Relaxed structures: C2/m CuAl(001) on Pnma CaZrO3(010)

4 cells of CuAl(001) on 3 of CaZrO3(010), with [010] along [101]; the film is strained by +1.7% and −2.3% in the plane and +0.2% along its normal. The learned potential PET-MAD placed the film on the substrate, for up to three pairs of terminations. DFT then relaxed up to 6 Å on each side of the interface, with the rest of the substrate held and the rest of the film rigid, and the same atoms of each slab alone.

The strained slab of C2/m CuAl(001) alone (60 Al and 60 Cu atoms), relaxed in r2SCAN+rVV10:
120
Lattice="5.572 5.7655 0 -11.1439 5.7655 0 0 0 28.8" pbc="T T F"
Cu -4.069 4.076 6.769
Cu -1.578 4.389 6.822
Cu -9.641 6.959 6.769
Cu -1.283 6.959 6.77
Cu -7.15 7.271 6.822
Cu 1.209 7.271 6.822
Cu -6.855 9.842 6.77
Cu -4.363 10.154 6.822
Al -0.094 2.817 7.881
Al 2.553 2.988 7.934
Al -5.666 5.699 7.881
Al 2.693 5.7 7.881
Al -3.018 5.87 7.934
Al 5.341 5.869 7.936
Al -2.879 8.583 7.881
Al -0.231 8.752 7.936
Al -2.794 2.739 8.3
Al -8.365 5.622 8.3
Al -0.007 5.621 8.299
Al -5.579 8.504 8.3
Cu -1.369 1.28 9.63
Cu 1.177 1.526 9.62
Cu -6.941 4.162 9.63
Cu 1.417 4.162 9.631
Cu -4.395 4.409 9.62
Cu 3.963 4.409 9.62
Cu -4.155 7.045 9.631
Cu -1.609 7.291 9.62
Cu -2.893 2.855 10.903
Al -0.486 3.253 10.853
Al -2.514 5.337 10.918
Cu -8.465 5.738 10.903
Cu -0.107 5.738 10.903
Al -6.058 6.135 10.852
Al 2.3 6.135 10.852
Al -8.086 8.22 10.918
Al 0.272 8.22 10.918
Cu -5.679 8.621 10.903
Al -3.272 9.018 10.853
Al -5.3 11.102 10.918
Cu -1.355 1.272 12.17
Cu 1.172 1.515 12.249
Cu -6.927 4.154 12.17
Cu 1.431 4.154 12.17
Cu -4.4 4.398 12.249
Cu 3.958 4.398 12.249
Cu -4.141 7.037 12.17
Cu -1.614 7.281 12.249
Al -2.93 2.898 13.477
Al -8.502 5.781 13.477
Al -0.144 5.781 13.477
Al -5.716 8.664 13.477
Al -0.139 2.883 13.701
Al -5.711 5.765 13.701
Al 2.647 5.765 13.701
Al -2.925 8.648 13.701
Al 2.652 2.866 13.93
Al -2.92 5.748 13.93
Al 5.438 5.748 13.93
Al -0.134 8.631 13.93
Cu -1.706 1.609 15.235
Cu -1.448 4.25 15.153
Cu -7.278 4.492 15.235
Cu 1.08 4.492 15.235
Cu -7.02 7.132 15.153
Cu 1.338 7.132 15.153
Cu -4.492 7.375 15.235
Cu -4.234 10.015 15.153
Al 0.212 2.515 16.539
Cu 2.623 2.908 16.513
Al -3.326 3.305 16.486
Al -5.36 5.397 16.539
Al 2.998 5.397 16.539
Cu -2.949 5.791 16.513
Cu 5.409 5.791 16.513
Al -8.899 6.188 16.486
Al -0.541 6.188 16.486
Al -2.574 8.28 16.539
Cu -0.163 8.673 16.513
Al -6.113 9.07 16.486
Cu -1.677 1.586 17.841
Cu -1.411 4.198 17.794
Cu -7.249 4.469 17.841
Cu 1.109 4.469 17.841
Cu -6.983 7.081 17.794
Cu 1.375 7.081 17.794
Cu -4.463 7.352 17.841
Cu -4.197 9.963 17.794
Al 2.574 2.924 19.039
Al -2.998 5.807 19.039
Al 5.36 5.807 19.039
Al -0.212 8.689 19.039
Al -3 2.948 19.296
Al -8.572 5.831 19.296
Al -0.214 5.831 19.296
Al -5.786 8.714 19.296
Al -0.194 2.933 19.54
Al -5.766 5.816 19.54
Al 2.592 5.816 19.54
Al -2.98 8.698 19.54
Cu 1.28 1.394 20.816
Cu -4.292 4.277 20.816
Cu 4.066 4.277 20.816
Cu -1.506 7.16 20.816
Cu -1.818 4.596 20.884
Cu -7.39 7.478 20.884
Cu 0.968 7.478 20.884
Cu -4.604 10.361 20.884
Al -0.698 0.561 21.892
Al -6.27 3.444 21.892
Al 2.088 3.444 21.892
Al -3.484 6.327 21.892
Al -2.656 2.565 22.049
Cu -0.277 2.993 22.022
Al -8.228 5.447 22.049
Al 0.13 5.447 22.049
Cu -5.849 5.876 22.022
Cu 2.509 5.876 22.022
Al -5.442 8.33 22.049
Cu -3.063 8.758 22.022
